Relaxed structures: In0.0625Ga0.9375As0.6875P0.3125/In0.1875Al0.8125P on GaAs(001)

Each layer is strained to the substrate's lattice, and an alloy is one quasirandom cell.

A superlattice of the two layers (Al20As15Ga22In6P33), relaxed in r2SCAN:
96
Lattice="7.9917 0 0 0 7.9917 0 0 0 32.9822" pbc="T T T"
Ga 3.949 -0.001 0.724
Ga 0.007 4.006 0.668
Ga 3.987 3.996 0.717
In 0.042 7.979 0.681
As 1.981 4.004 2.127
As 6.01 4.005 2.103
P 2.074 7.983 2.174
As 5.917 7.983 2.163
Ga 1.969 1.956 3.502
Ga 6.033 2.008 3.518
Ga 2.008 6.036 3.539
Ga 5.989 5.984 3.554
P 0.001 1.982 4.864
As 4.001 1.997 4.878
P 4.001 6 4.877
P 7.99 6.01 4.865
Ga 0.003 3.998 6.175
Ga 3.994 4.045 6.206
Ga 7.948 7.99 6.221
Ga 4.043 7.948 6.253
As 2.005 4.005 7.596
As 5.987 4.003 7.601
As 1.992 7.986 7.611
P 6.001 7.984 7.612
Ga 2.012 2.007 9.005
Ga 5.976 1.954 8.977
Ga 2.005 5.988 9.017
Ga 5.985 6.038 8.987
As 3.996 1.969 10.447
As 7.986 2.064 10.37
As 7.986 5.928 10.373
As 3.998 6.023 10.447
Ga 4.006 3.995 11.827
Ga 7.982 4.002 11.843
Ga 3.952 0 11.934
In 0.044 7.987 11.921
As 2.011 4.002 13.242
As 5.984 4.004 13.264
P 2.086 7.984 13.397
As 5.911 7.985 13.396
Ga 1.994 1.996 14.673
Ga 6.011 2.036 14.719
Ga 2.035 5.993 14.71
Ga 5.968 5.957 14.755
P 0.017 2.096 16.006
P 0.016 5.897 16.004
As 3.989 2.015 16.11
P 3.989 5.977 16.104
Al 0.014 4.001 17.431
In 0.004 7.989 17.441
Al 3.988 4.041 17.474
Al 3.996 7.948 17.453
P 2.005 4.005 18.794
P 5.992 4.005 18.774
P 2.108 7.983 18.867
P 5.887 7.983 18.862
Al 2.048 2.011 20.133
Al 5.946 2.014 20.126
Al 5.955 5.978 20.142
Al 2.039 5.981 20.15
P -0.001 1.998 21.335
P 7.991 5.994 21.355
P 3.999 2.009 21.537
P 3.999 5.982 21.542
Al 3.997 0.001 22.884
In 7.991 0.005 22.882
In 0 3.991 22.883
Al 3.996 3.994 22.88
P 2.097 0.001 24.321
P 5.894 0.001 24.321
P 2.11 3.994 24.304
P 5.882 3.994 24.303
Al 2.045 2.009 25.622
Al 5.945 2.009 25.62
Al 2.045 5.982 25.62
Al 5.945 5.983 25.618
P 7.989 2.091 26.858
P 7.989 5.9 26.857
P 3.996 1.988 27.003
P 3.996 6.003 27.003
Al 3.995 0.001 28.342
In 7.988 0 28.306
Al 3.998 3.994 28.3
Al 7.986 3.995 28.284
P 2.008 3.994 29.61
P 5.979 3.994 29.631
P 2.089 0.001 29.746
P 5.898 0.001 29.752
Al 2.022 2.037 30.99
Al 5.962 2.028 31.009
Al 2.026 5.953 30.983
Al 5.958 5.962 31.002
P 0.005 2.095 32.249
P 0.006 5.893 32.228
P 3.981 2.012 32.367
P 3.981 5.979 32.365
